Relaxed structures from a DFT study of these cases:
- an O vacancy with 2 Al in place of Hf and Zr beside it near the interface of orthorhombic Hf0.5Zr0.5O2(100) on amorphous SiO2
- an O vacancy near the interface of orthorhombic Hf0.5Zr0.5O2(100) on amorphous SiO2

They can include metastable forms and reference structures, such as a clean host or a free molecule. Learned potentials proposed many of the starting structures, and made any amorphous part.

A periodic cell (Al2Hf24O173Si37Zr24), relaxed in HSE06:
260
Lattice="11.3069 0 0 0.0483 11.343 0 0 0 25.8547" pbc="T T T"
O 9.702 7.961 0.032
O 2.891 5.99 0.147
O 11.221 10.234 0.065
O 6.755 1.048 0.165
O 9.323 1.852 0.263
O 0.364 6.764 0.324
O 4.966 7.641 0.253
O 7.28 8.831 0.276
O 4.916 4.123 0.415
O 2.468 10.918 0.389
Zr 2.428 1.817 0.964
Zr 9.131 4.1 0.961
Hf 1.114 4.96 0.97
Hf 3.573 9.296 1.095
Zr 11.309 8.572 1.216
Zr 4.656 5.83 1.299
Zr 6.85 10.684 1.288
Hf 10.472 0.582 1.446
Hf 5.931 2.767 1.366
Hf 8.239 7.378 1.42
O 4.258 1.599 1.79
O 8.807 10.725 1.754
O 10.924 3.694 1.858
O 6.597 6.188 1.888
O 1.872 8.441 1.905
O 7.705 3.309 2.436
O 2.031 3.387 2.447
O 5.342 10.073 2.418
O 0.943 1.073 2.477
O 8.897 5.593 2.609
O 9.922 7.909 2.576
O 6.495 1.012 2.738
O 3.21 5.568 2.652
O 4.165 7.903 2.687
O 11.041 10.213 2.703
O 5.311 4.025 3.012
O 0.717 6.134 2.951
O 7.506 8.663 2.98
O 3.031 10.723 3.031
O 9.808 1.614 3.11
Zr 4.617 0.495 3.621
Zr 0.277 2.829 3.626
Zr 2.431 7.307 3.635
Zr 7.071 5.1 3.666
Zr 9.281 9.672 3.736
Hf 7.97 1.796 4.024
Hf 3.446 4.064 4.021
Hf 10.317 6.281 4.038
Hf 5.667 8.571 3.979
Hf 1.273 10.861 3.995
O 3.52 1.974 4.468
O 10.369 4.224 4.544
O 5.859 6.515 4.499
O 1.278 8.778 4.523
O 8.116 11.088 4.514
O 5.079 10.325 5.021
O 0.532 1.268 5.06
O 7.33 3.541 5.07
O 2.775 5.796 5.122
O 9.593 8.078 5.071
O 1.693 3.539 5.219
O 6.205 1.279 5.31
O 8.497 5.804 5.251
O 3.979 8.053 5.297
O 10.744 10.361 5.284
O 4.713 4.249 5.717
O 0.202 6.514 5.738
O 6.992 8.806 5.674
O 2.493 11.075 5.717
O 9.195 2.002 5.774
Zr 2.334 1.791 6.284
Zr 9.147 4.058 6.322
Zr 4.589 6.313 6.3
Zr 0.08 8.621 6.292
Zr 6.869 10.877 6.278
Hf 10.394 0.611 6.63
Hf 8.131 7.414 6.608
Hf 3.65 9.665 6.622
Hf 5.913 2.86 6.654
Hf 1.375 5.11 6.668
O 1.927 8.528 7.142
O 8.707 10.811 7.132
O 4.168 1.744 7.175
O 10.969 3.957 7.223
O 6.437 6.232 7.158
O 5.41 10.222 7.613
O 0.849 1.127 7.663
O 7.68 3.413 7.736
O 3.148 5.647 7.689
O 9.903 7.946 7.654
O 6.556 1.159 7.921
O 2.046 3.344 7.856
O 8.789 5.676 7.874
O 4.256 7.973 7.918
O 11.06 10.222 7.861
O 7.522 8.551 8.336
O 5.312 3.939 8.413
O 0.767 6.258 8.383
O 3.049 10.821 8.358
O 9.829 1.68 8.472
Zr 4.783 0.621 8.914
Zr 6.977 5.186 8.934
Zr 2.476 7.458 8.889
Zr 9.218 9.785 8.891
Zr 0.272 2.809 8.986
Hf 10.194 6.441 9.2
Hf 1.229 10.883 9.213
Hf 3.47 3.986 9.296
Hf 5.728 8.662 9.287
Hf 7.981 1.828 9.36
O 5.706 6.57 9.737
O 1.178 8.821 9.674
O 8.064 11.164 9.812
O 10.414 4.352 9.908
O 3.586 1.914 9.995
O 2.814 5.821 10.205
O 9.569 8.194 10.232
O 5.167 10.43 10.159
O 0.978 1.284 10.306
O 7.412 3.634 10.428
O 1.645 3.659 10.358
O 8.457 5.938 10.444
O 10.606 10.587 10.437
O 6.189 1.456 10.588
O 3.843 8.14 10.641
O 4.675 4.288 11.03
O 0.028 6.656 11.013
O 6.907 8.856 11.005
O 2.421 10.738 11.112
O 9.292 1.997 11.186
Al 2.528 1.172 11.263
Zr 11.343 8.798 11.409
Zr 9.115 4.196 11.517
Hf 1.234 5.193 11.494
Zr 4.467 6.35 11.465
Zr 6.626 10.943 11.649
Al 9.741 0.311 11.712
Hf 8.215 7.577 11.877
Hf 5.968 3.039 12.068
O 6.389 6.293 12.196
O 1.583 8.41 12.442
Hf 3.287 9.382 12.369
O 8.341 11.007 12.43
O 10.98 4.112 12.512
O 3.347 1.211 12.829
O 2.566 6.048 12.778
O 9.807 8.53 12.837
O 8.852 5.819 12.989
O 4.98 10.463 13.018
O 10.79 10.873 13.012
O 5.982 1.275 13.08
O 7.578 3.773 13.211
O 1.963 3.556 13.294
O 4.585 7.575 13.279
O 4.671 3.536 13.537
Si 6.106 7.119 13.626
O 7.25 8.207 13.59
Si 4.602 0.604 13.668
Si 0.466 3.887 13.903
Si 10.183 9.695 13.964
Si 7.904 5.122 14.139
Si 3.301 3.666 14.311
O 2.72 9.89 14.252
Si 2.176 6.137 14.402
O 0.692 5.39 14.494
O 11.135 2.678 14.685
O 6.557 5.917 14.653
O 0.152 9.093 14.753
O 3.234 5.115 15.053
O 9.041 9.798 15.115
O 2.163 7.504 15.193
Si 1.712 9.072 15.181
O 4.585 0.753 15.3
O 2.88 2.595 15.455
O 8.829 4.996 15.462
O 0.316 0.397 15.99
Si 11.074 1.896 16.101
Si 4.059 1.917 16.324
O 9.444 7.46 16.377
O 9.512 1.797 16.484
O 5.12 3.141 16.521
Si 9.101 9.049 16.564
Si 9.403 5.88 16.717
O 1.639 9.622 16.727
O 10.812 5.199 17.145
O 0.555 2.811 17.178
Si 0.417 10.593 17.156
O 7.509 3.115 17.419
O 7.678 9.185 17.38
O 10.313 9.792 17.364
O 3.606 1.479 17.828
Si 8.767 2.239 17.842
Si 6.027 3.589 17.777
O 8.553 5.653 18.049
Si 11.12 3.918 18.101
O 6.037 5.167 18.169
O 0.613 0.105 18.518
O 8.298 0.924 18.63
O 9.799 3.166 18.686
Si 7.007 8.955 18.861
O 5.52 2.737 19.049
Si 7.283 5.856 18.988
O 5.4 9.082 19.175
Si 4.186 1.873 19.315
O 0.737 4.345 19.327
O 7.254 7.426 19.278
O 1.312 6.908 19.692
O 7.718 10.014 19.851
Si 8.458 0.066 19.983
O 0.623 9.392 19.958
Si 0.274 10.948 20.008
O 4.598 0.535 20.095
O 10.031 11.111 20.31
O 3.265 2.695 20.382
O 7.449 5.107 20.405
Si 1.197 5.45 20.381
O 3.082 8.733 20.49
Si 1.543 8.25 20.565
Si 4.686 8.823 20.628
O 2.658 5.127 20.952
O 0.994 0.415 21.155
O 7.924 0.959 21.191
O 5.089 4.346 21.241
Si 3.57 3.912 21.445
O 5.216 7.485 21.371
Si 4.662 0.2 21.684
Si 6.594 4.647 21.694
O 0.202 5.535 21.66
O 5.089 9.986 21.686
O 0.97 7.99 22.063
O 7.262 3.304 22.265
O 3.256 0.425 22.388
Si 7.221 1.707 22.4
O 5.713 1.138 22.475
Si 1.684 0.637 22.582
O 6.517 5.799 22.83
Si 0.44 6.649 22.823
Si 5.484 7.046 22.907
O 3.346 3.654 23.033
O 1.376 2.11 23.178
O 4.115 6.693 23.67
O 10.4 6.744 23.701
O 1.238 10.9 23.695
O 8.051 1.397 23.762
O 1.633 6.283 23.829
O 6.188 8.234 23.772
Si 2.496 2.832 24.145
Si 2.847 6.957 24.675
O 3.305 1.726 24.979
O 2.693 8.477 25.194
Si 7.939 1.886 25.275
Si 10.209 6.423 25.294
Si 5.896 8.671 25.281
Si 1.158 11.076 25.283
O 1.87 3.565 25.506
O 10.701 4.782 25.551
O 7.463 3.386 25.656
O 5.23 10.095 25.668
O 0.603 1.196 25.806
O 8.662 5.874 25.85

A periodic cell (Al2Hf24O173Si37Zr24, charge -1, net moment 1 μB), relaxed in HSE06:
260
Lattice="11.3069 0 0 0.0483 11.343 0 0 0 25.8547" pbc="T T T"
O 9.705 7.95 0.033
O 11.222 10.222 0.076
O 6.756 1.034 0.177
O 2.896 5.976 0.16
O 9.323 1.84 0.266
O 0.37 6.76 0.325
O 4.967 7.628 0.263
O 7.281 8.826 0.277
O 4.92 4.119 0.421
O 2.47 10.907 0.404
Zr 2.421 1.813 0.984
Zr 9.127 4.095 0.977
Hf 1.113 4.957 0.996
Hf 3.571 9.283 1.11
Zr 11.306 8.561 1.232
Zr 4.655 5.818 1.324
Zr 6.847 10.673 1.312
Hf 5.926 2.76 1.381
Hf 8.235 7.371 1.426
Hf 10.466 0.579 1.465
O 4.252 1.597 1.801
O 8.803 10.725 1.764
O 10.92 3.682 1.866
O 6.599 6.183 1.892
O 1.87 8.433 1.908
O 7.697 3.303 2.447
O 5.328 10.067 2.43
O 0.938 1.068 2.489
O 2.023 3.381 2.457
O 8.895 5.587 2.608
O 9.912 7.906 2.583
O 3.195 5.561 2.664
O 4.159 7.894 2.694
O 11.033 10.209 2.717
O 6.484 1.006 2.754
O 0.706 6.13 2.948
O 5.301 4.031 3.013
O 7.496 8.671 2.975
O 3.022 10.72 3.048
O 9.799 1.609 3.121
Zr 4.604 0.493 3.645
Zr 0.267 2.825 3.648
Zr 7.069 5.098 3.683
Zr 2.428 7.306 3.656
Zr 9.275 9.671 3.759
Hf 7.958 1.792 4.05
Hf 3.44 4.061 4.044
Hf 5.66 8.573 3.998
Hf 1.264 10.859 4.019
Hf 10.31 6.278 4.05
O 3.515 1.975 4.48
O 10.358 4.221 4.544
O 5.851 6.516 4.497
O 1.267 8.774 4.524
O 8.108 11.086 4.529
O 5.071 10.328 5.04
O 0.522 1.268 5.072
O 7.317 3.542 5.08
O 2.768 5.796 5.135
O 9.583 8.075 5.074
O 1.689 3.537 5.233
O 8.492 5.803 5.245
O 6.203 1.279 5.337
O 3.969 8.057 5.299
O 10.742 10.356 5.307
O 4.701 4.248 5.726
O 0.202 6.514 5.731
O 6.981 8.807 5.677
O 2.484 11.078 5.73
O 9.188 2.002 5.783
Zr 2.316 1.793 6.318
Zr 9.131 4.057 6.34
Zr 4.581 6.318 6.321
Zr 0.077 8.613 6.316
Zr 6.86 10.88 6.311
Hf 8.121 7.412 6.621
Hf 3.64 9.671 6.646
Hf 10.382 0.616 6.664
Hf 5.885 2.863 6.695
Hf 1.368 5.113 6.688
O 6.429 6.222 7.144
O 1.925 8.533 7.142
O 8.7 10.809 7.148
O 4.152 1.726 7.189
O 10.964 3.965 7.21
O 5.399 10.229 7.64
O 0.842 1.13 7.676
O 7.661 3.409 7.746
O 3.14 5.658 7.711
O 9.899 7.933 7.652
O 2.038 3.357 7.891
O 8.762 5.677 7.858
O 4.261 7.971 7.907
O 11.046 10.221 7.891
O 6.535 1.161 7.956
O 7.524 8.562 8.328
O 5.267 3.937 8.433
O 0.758 6.266 8.367
O 3.037 10.825 8.382
O 9.818 1.669 8.479
Zr 2.495 7.435 8.908
Zr 9.214 9.771 8.92
Zr 4.759 0.65 8.962
Zr 0.263 2.851 9.033
Zr 6.958 5.172 8.953
Hf 10.188 6.388 9.193
Hf 1.213 10.884 9.239
Hf 5.723 8.683 9.292
Hf 7.984 1.831 9.392
Hf 3.402 4.023 9.389
O 5.73 6.586 9.703
O 1.194 8.807 9.666
O 10.246 4.295 9.803
O 8.064 11.161 9.824
O 3.543 1.941 10.046
O 9.595 8.164 10.219
O 5.156 10.447 10.188
O 0.957 1.298 10.292
O 2.806 5.869 10.265
O 1.554 3.77 10.416
O 8.436 5.949 10.444
O 7.391 3.63 10.454
O 10.624 10.53 10.501
O 6.167 1.463 10.617
O 3.89 8.18 10.601
O 4.698 4.313 11.046
O 11.305 6.583 11.007
O 6.933 8.866 10.987
O 2.394 10.747 11.129
O 9.248 1.949 11.2
Al 2.481 1.179 11.312
Zr 0.095 8.671 11.398
Zr 9.103 4.196 11.516
Zr 4.512 6.395 11.463
Al 9.742 0.277 11.741
Zr 6.638 10.959 11.658
Hf 1.269 5.29 11.821
Hf 8.255 7.598 11.867
Hf 5.928 3.067 12.124
O 6.43 6.353 12.199
O 10.973 3.845 12.367
O 1.702 8.29 12.375
Hf 3.338 9.408 12.359
O 8.344 10.954 12.443
O 3.383 1.19 12.842
O 2.967 5.964 12.813
O 9.856 8.599 12.813
O 8.878 5.826 12.987
O 5.028 10.476 13.044
O 6.007 1.301 13.124
O 10.771 11.003 13.125
Si 0.535 2.726 13.159
O 1.987 3.503 13.199
O 7.538 3.816 13.223
O 4.67 7.737 13.238
O 4.625 3.575 13.614
Si 6.152 7.209 13.613
O 7.333 8.257 13.588
Si 4.636 0.608 13.695
O 0.731 5.881 13.73
Si 10.226 9.733 13.976
Si 7.899 5.165 14.133
O 2.702 9.947 14.204
Si 3.209 3.681 14.338
Si 2.181 6.231 14.293
O 11.176 2.449 14.567
O 6.564 5.996 14.645
O 0.204 9.084 14.721
O 2.917 5.056 15.14
O 9.095 9.8 15.147
O 2.321 7.556 15.175
Si 1.761 9.08 15.165
O 4.617 0.744 15.33
O 2.857 2.533 15.436
O 8.777 4.999 15.48
O 0.323 0.328 16.03
Si 11.082 1.829 16.04
Si 4.052 1.919 16.319
O 9.514 1.777 16.428
O 9.453 7.446 16.377
O 5.086 3.167 16.534
Si 9.136 9.032 16.578
Si 9.416 5.865 16.701
O 1.684 9.592 16.729
O 0.552 2.788 17.091
O 10.842 5.191 17.075
Si 0.456 10.539 17.189
O 7.502 3.082 17.388
O 7.709 9.179 17.392
O 10.357 9.732 17.408
O 3.612 1.478 17.832
Si 8.781 2.224 17.79
Si 6.035 3.585 17.768
Si 11.143 3.903 18.02
O 8.611 5.641 18.071
O 6.083 5.162 18.166
O 0.666 0.054 18.549
O 8.328 0.919 18.61
O 9.818 3.16 18.617
Si 7.031 8.945 18.866
O 5.532 2.739 19.049
Si 7.327 5.845 18.991
O 5.42 9.054 19.176
Si 4.201 1.867 19.311
O 0.741 4.33 19.272
O 7.292 7.417 19.287
O 1.303 6.885 19.685
O 7.718 10.024 19.854
Si 8.47 0.073 19.971
O 0.612 9.363 20.013
Si 0.286 10.925 20.032
O 4.615 0.525 20.088
O 10.039 11.105 20.304
O 3.283 2.676 20.391
O 7.463 5.099 20.414
Si 1.189 5.416 20.354
O 3.089 8.7 20.471
Si 1.552 8.215 20.573
Si 4.692 8.8 20.622
O 2.649 5.097 20.934
O 0.99 0.401 21.181
O 7.943 0.975 21.179
O 5.088 4.352 21.245
Si 3.572 3.899 21.448
O 5.221 7.469 21.377
O 0.205 5.496 21.647
Si 4.667 0.187 21.676
Si 6.595 4.643 21.697
O 5.082 9.969 21.677
O 1.006 7.936 22.076
O 7.253 3.296 22.27
O 3.264 0.418 22.384
Si 7.229 1.698 22.399
O 5.727 1.113 22.468
Si 1.694 0.627 22.601
O 6.523 5.793 22.836
Si 0.455 6.597 22.826
Si 5.484 7.035 22.916
O 3.348 3.644 23.037
O 1.384 2.102 23.19
O 4.115 6.674 23.673
O 10.414 6.712 23.701
O 1.252 10.891 23.713
O 8.049 1.39 23.767
O 1.643 6.232 23.839
O 6.18 8.228 23.78
Si 2.5 2.827 24.162
Si 2.847 6.935 24.685
O 3.308 1.718 24.991
O 2.695 8.457 25.192
Si 7.937 1.874 25.286
Si 10.213 6.411 25.301
Si 5.893 8.663 25.293
Si 1.16 11.066 25.302
O 1.872 3.558 25.52
O 10.703 4.774 25.568
O 7.461 3.374 25.664
O 5.225 10.084 25.679
O 0.603 1.187 25.818
O 8.663 5.866 25.851

A periodic cell (Al2Hf24O173Si37Zr24, charge -2), relaxed in HSE06:
260
Lattice="11.3069 0 0 0.0483 11.343 0 0 0 25.8547" pbc="T T T"
O 9.713 7.986 0.039
O 11.232 10.243 0.078
O 6.766 1.057 0.171
O 2.904 5.988 0.192
O 9.335 1.875 0.261
O 0.373 6.793 0.33
O 4.973 7.639 0.267
O 7.288 8.849 0.257
O 4.935 4.152 0.408
O 2.482 10.923 0.401
Zr 2.424 1.849 0.984
Zr 9.123 4.136 0.981
Hf 1.109 4.98 0.985
Hf 3.585 9.3 1.102
Zr 11.311 8.595 1.25
Zr 4.67 5.832 1.349
Zr 6.855 10.693 1.312
Hf 5.936 2.794 1.379
Hf 8.241 7.413 1.435
Hf 10.475 0.618 1.47
O 4.255 1.643 1.79
O 8.809 10.766 1.757
O 10.918 3.723 1.858
O 6.61 6.225 1.89
O 1.88 8.475 1.9
O 7.702 3.348 2.438
O 2.028 3.436 2.431
O 5.324 10.116 2.423
O 0.948 1.119 2.481
O 8.903 5.635 2.605
O 9.909 7.956 2.594
O 6.488 1.05 2.747
O 3.212 5.616 2.693
O 4.16 7.951 2.704
O 11.042 10.257 2.718
O 0.711 6.184 2.942
O 5.303 4.088 2.993
O 7.49 8.736 2.958
O 9.803 1.654 3.113
O 3.028 10.781 3.059
Zr 4.613 0.544 3.652
Zr 0.271 2.882 3.652
Zr 7.075 5.156 3.697
Zr 2.431 7.36 3.669
Zr 9.28 9.728 3.772
Hf 5.663 8.631 4.015
Hf 1.274 10.915 4.029
Hf 7.961 1.845 4.055
Hf 3.447 4.12 4.062
Hf 10.318 6.335 4.06
O 3.532 2.034 4.481
O 10.363 4.279 4.532
O 5.856 6.576 4.487
O 1.273 8.834 4.519
O 8.111 11.141 4.529
O 0.53 1.329 5.062
O 7.316 3.599 5.068
O 2.771 5.864 5.148
O 9.585 8.138 5.083
O 5.074 10.392 5.055
O 1.695 3.6 5.221
O 8.497 5.864 5.243
O 6.207 1.337 5.335
O 3.982 8.123 5.319
O 10.748 10.416 5.298
O 4.704 4.313 5.72
O 0.212 6.583 5.722
O 6.985 8.871 5.678
O 2.487 11.138 5.745
O 9.194 2.067 5.765
Zr 2.329 1.86 6.326
Zr 9.131 4.125 6.347
Zr 4.575 6.389 6.347
Zr 0.086 8.686 6.329
Zr 6.86 10.946 6.337
Hf 8.125 7.484 6.645
Hf 10.386 0.681 6.662
Hf 5.876 2.918 6.709
Hf 1.377 5.188 6.701
Hf 3.653 9.743 6.683
O 6.428 6.293 7.135
O 1.935 8.61 7.14
O 8.704 10.879 7.142
O 4.141 1.788 7.223
O 10.973 4.037 7.191
O 0.851 1.207 7.663
O 7.658 3.474 7.721
O 3.146 5.734 7.718
O 9.909 8.016 7.661
O 5.415 10.291 7.682
O 6.509 1.226 7.949
O 2.06 3.425 7.881
O 8.774 5.749 7.856
O 4.258 8.055 7.939
O 11.055 10.302 7.876
O 0.761 6.354 8.348
O 7.531 8.609 8.341
O 9.826 1.749 8.439
O 5.259 4.009 8.42
O 3.058 10.897 8.42
Zr 2.479 7.537 8.943
Zr 9.241 9.851 8.949
Zr 4.763 0.702 9.032
Zr 0.28 2.924 9.015
Zr 6.946 5.259 8.959
Hf 10.201 6.51 9.21
Hf 5.73 8.755 9.348
Hf 1.208 10.992 9.258
Hf 7.992 1.891 9.363
Hf 3.414 4.114 9.415
O 5.72 6.663 9.712
O 1.172 8.898 9.654
O 10.308 4.41 9.815
O 8.019 11.197 9.771
O 3.601 1.998 10.217
O 1.002 1.431 10.276
O 2.805 5.962 10.25
O 9.621 8.283 10.255
O 5.172 10.52 10.274
O 7.347 3.708 10.386
O 1.565 3.863 10.359
O 8.45 6.012 10.416
O 10.66 10.706 10.472
O 6.218 1.499 10.606
O 3.932 8.29 10.646
O 4.714 4.401 11.038
O 11.334 6.706 10.975
O 7.017 8.924 11.009
O 9.19 2.081 11.083
O 2.218 10.818 11.161
Al 2.466 1.263 11.471
Zr 9.091 4.181 11.459
Zr 4.453 6.471 11.502
Zr 0.151 8.889 11.465
Hf 1.119 5.309 11.744
Zr 6.851 10.969 11.666
Al 10.072 0.48 11.897
Hf 8.275 7.561 11.873
Hf 5.872 3.013 12.031
O 6.417 6.383 12.166
O 1.801 8.368 12.317
O 10.94 3.788 12.366
Hf 3.376 9.609 12.411
O 8.574 11.154 12.426
O 2.893 5.779 12.777
O 3.521 0.564 12.866
O 1.844 2.572 12.884
O 9.926 8.291 12.875
Si 0.093 2.329 13.017
O 8.828 5.733 12.968
O 11.007 10.474 13.017
O 6.107 1.233 13.083
O 7.415 3.762 13.199
O 5.356 10.258 13.159
O 4.633 7.641 13.297
O 4.344 3.16 13.39
Si 6.146 7.18 13.609
O 7.362 8.191 13.621
Si 4.893 0.385 13.746
O 0.63 5.819 13.657
Si 10.364 9.372 14.024
Si 2.923 3.124 14.11
Si 7.834 5.087 14.098
Si 2.102 5.928 14.246
O 2.816 9.665 14.352
O 11.252 2.427 14.641
O 6.513 5.928 14.619
O 0.294 8.728 14.835
O 2.53 4.495 14.885
O 9.222 9.648 15.147
O 2.373 7.176 15.235
Si 1.867 8.741 15.238
O 4.854 0.621 15.371
O 2.814 2.083 15.357
O 8.717 4.915 15.45
O 0.38 0.181 16.031
Si 11.125 1.694 16.053
Si 4.092 1.75 16.276
O 9.543 1.589 16.437
O 9.469 7.328 16.404
O 4.989 3.112 16.472
Si 9.201 8.92 16.601
Si 9.401 5.738 16.668
O 1.747 9.354 16.773
O 10.815 5.023 17.016
O 0.542 2.619 17.184
O 7.458 2.963 17.229
Si 0.553 10.374 17.175
O 7.769 9.123 17.398
O 10.429 9.607 17.431
Si 8.721 2.107 17.718
Si 6.012 3.509 17.66
O 3.674 1.338 17.807
Si 11.084 3.772 18.021
O 6.092 5.083 18.073
O 8.62 5.527 18.06
O 0.873 11.218 18.535
O 8.175 0.863 18.587
O 9.726 3.052 18.577
Si 7.313 5.758 18.936
Si 7.064 8.881 18.86
O 5.546 2.696 18.979
O 7.274 7.333 19.229
O 5.454 9.026 19.18
Si 4.238 1.798 19.271
O 0.609 4.272 19.3
O 1.239 6.834 19.685
Si 8.458 0.03 19.936
O 7.779 9.932 19.868
Si 0.311 10.872 20.005
O 4.688 0.497 20.096
O 0.528 9.295 20.126
O 10.067 11.18 20.138
O 3.291 2.614 20.327
O 7.426 5.036 20.372
Si 1.123 5.361 20.35
O 3.075 8.648 20.379
Si 1.543 8.156 20.571
Si 4.676 8.758 20.598
O 2.603 5.02 20.865
O 0.979 0.362 21.173
O 7.965 0.886 21.197
O 5.054 4.319 21.192
Si 3.545 3.842 21.39
O 5.193 7.432 21.371
Si 4.671 0.149 21.681
Si 6.56 4.593 21.657
O 0.196 5.456 21.684
O 5.018 9.917 21.678
O 1.11 7.859 22.102
O 7.212 3.236 22.218
O 3.26 0.433 22.353
Si 7.24 1.642 22.396
O 5.753 1.024 22.498
Si 1.687 0.616 22.588
O 6.5 5.743 22.798
Si 0.484 6.558 22.855
Si 5.473 6.998 22.911
O 3.328 3.609 22.983
O 1.362 2.091 23.169
O 4.111 6.641 23.678
O 10.435 6.746 23.706
O 1.267 10.888 23.716
O 8.073 1.403 23.767
O 6.18 8.188 23.774
O 1.649 6.173 23.885
Si 2.48 2.826 24.139
Si 2.854 6.921 24.702
O 3.295 1.728 24.973
O 2.707 8.453 25.177
Si 7.949 1.898 25.285
Si 10.218 6.449 25.308
Si 5.898 8.664 25.283
Si 1.171 11.083 25.306
O 1.865 3.579 25.489
O 10.701 4.809 25.561
O 7.47 3.4 25.651
O 5.228 10.089 25.655
O 0.613 1.206 25.809
O 8.664 5.907 25.848
